Relaxed point defects in Ba2TiO4 (Fmm2)

Each is one defect in a periodic cell, named by the atoms that it adds and removes. Nearby atoms may have rearranged, and its site needn't be the most stable one. Unless it was free, the lattice is the bulk crystal's, which may come from another functional.

O in place of one Ti atom (Ba18O37Ti8, charge -6), loosely relaxed in r2SCAN:
63
Lattice="6.6539 8.5249 0 6.6539 -8.5249 0 6.6539 0 -8.5411" pbc="T T T"
Ba 11.376 -5.857 -8.523
Ba 15.155 -5.76 -8.52
Ti 13.216 -2.891 -8.496
O 15.226 2.861 -8.536
Ba 15.182 5.899 -8.524
O 11.365 -3.074 -8.363
O 9.022 0.416 -8.113
O 13.366 -4.225 -7.093
O 13.234 -1.438 -7.11
O 13.251 1.443 -7.068
O 13.236 4.236 -7.12
O 13.217 -6.931 -6.982
O 13.261 6.982 -6.98
Ba 4.728 0.034 -5.881
Ba 8.503 0.032 -5.765
O 11.189 -5.653 -5.696
Ba 11.318 -2.833 -5.669
Ba 15.194 -2.797 -5.739
O 15.231 0.009 -5.663
Ti 6.637 2.84 -5.673
Ba 11.305 2.853 -5.708
Ba 15.182 2.858 -5.701
O 11.229 5.662 -5.695
Ti 13.254 5.721 -5.672
O 8.62 -2.872 -5.64
O 11.289 -0.007 -5.612
Ti 13.237 0.059 -5.649
O 8.64 2.947 -5.619
O 13.105 -4.26 -4.295
O 6.595 -1.432 -4.262
O 13.255 -1.428 -4.303
O 13.231 1.441 -4.306
O 6.704 1.488 -4.276
O 13.262 4.239 -4.318
O 4.721 0.21 -3.123
O 8.504 5.446 -3.096
O 8.617 -5.609 -2.895
Ti 13.31 -2.821 -2.9
Ti 6.558 0.019 -2.865
O 8.599 0.003 -2.852
Ba 4.666 2.89 -2.861
O 11.227 2.862 -2.883
Ba 4.605 -2.832 -2.848
Ba 8.509 -2.804 -2.82
O 11.185 -2.83 -2.848
Ba 8.538 2.813 -2.826
Ti 13.251 2.875 -2.831
Ba 11.39 -0.001 -2.672
Ba 15.185 0.047 -2.692
O 13.313 -1.559 -1.582
O 13.262 1.574 -1.566
O 3.297 -1.419 -1.467
O 6.536 -1.413 -1.481
O 6.579 1.447 -1.464
O 6.593 -4.228 -1.447
O 6.604 4.234 -1.428
O 8.601 -2.808 -0.03
Ba 4.705 0.007 -0.011
Ba 8.364 0.01 -0.01
O 10.807 0.006 -0.017
O 4.637 2.914 -0.013
Ti 6.587 2.956 -0.003
Ba 4.742 5.895 -0.026

O in place of one Ti atom (Ba18O37Ti8, charge -5, atomic moments summing to 0.9 μB), relaxed in r2SCAN:
63
Lattice="6.6539 8.5249 0 6.6539 -8.5249 0 6.6539 0 -8.5411" pbc="T T T"
Ba 11.379 -5.862 -8.523
Ti 13.228 -2.892 -8.489
Ba 11.452 0.055 -8.497
O 11.275 2.863 -8.54
O 15.215 2.871 -8.532
Ti 13.243 2.956 -8.533
Ba 15.129 5.833 -8.498
O 11.363 -3.072 -8.407
O 8.954 0.164 -8.375
O 13.365 -4.239 -7.104
O 13.248 -1.448 -7.108
O 13.276 1.454 -7.059
O 13.215 4.237 -7.112
O 13.281 -6.954 -7
O 13.254 6.978 -6.974
Ba 4.729 0.034 -5.886
Ba 8.495 0.007 -5.789
O 11.226 -5.665 -5.707
Ba 11.328 -2.84 -5.677
Ba 15.193 -2.806 -5.721
O 11.276 0.006 -5.665
O 15.223 0.014 -5.658
Ti 6.646 2.831 -5.684
O 8.658 2.91 -5.653
Ba 11.315 2.876 -5.684
Ba 15.185 2.873 -5.689
O 11.228 5.677 -5.653
Ti 13.234 5.73 -5.652
O 8.618 -2.872 -5.647
Ti 13.246 0.068 -5.637
O 13.168 -4.263 -4.296
O 6.61 -1.426 -4.258
O 13.246 -1.416 -4.3
O 13.214 1.448 -4.305
O 6.703 1.476 -4.286
O 13.249 4.266 -4.291
O 4.716 0.165 -3.12
O 8.535 5.505 -3.035
O 8.617 -5.615 -2.896
O 11.206 -2.847 -2.869
Ti 13.295 -2.81 -2.885
Ti 6.569 0.03 -2.872
O 8.602 0.006 -2.887
Ba 4.673 2.879 -2.867
O 11.226 2.904 -2.871
Ba 4.595 -2.77 -2.787
Ba 8.522 -2.802 -2.82
Ba 8.535 2.833 -2.831
Ti 13.231 2.9 -2.822
Ba 11.374 0.006 -2.67
Ba 15.133 0.075 -2.742
O 13.289 -1.556 -1.578
O 13.256 1.582 -1.57
O 6.536 -1.4 -1.467
O 6.589 1.448 -1.47
O 6.609 -4.224 -1.444
O 6.588 4.236 -1.418
O 3.236 -1.265 -1.307
Ba 8.495 -5.774 -0.006
O 8.606 -2.842 -0.031
Ba 8.379 0.011 -0.008
O 10.809 0.004 -0.022
Ba 4.725 5.897 -0.021
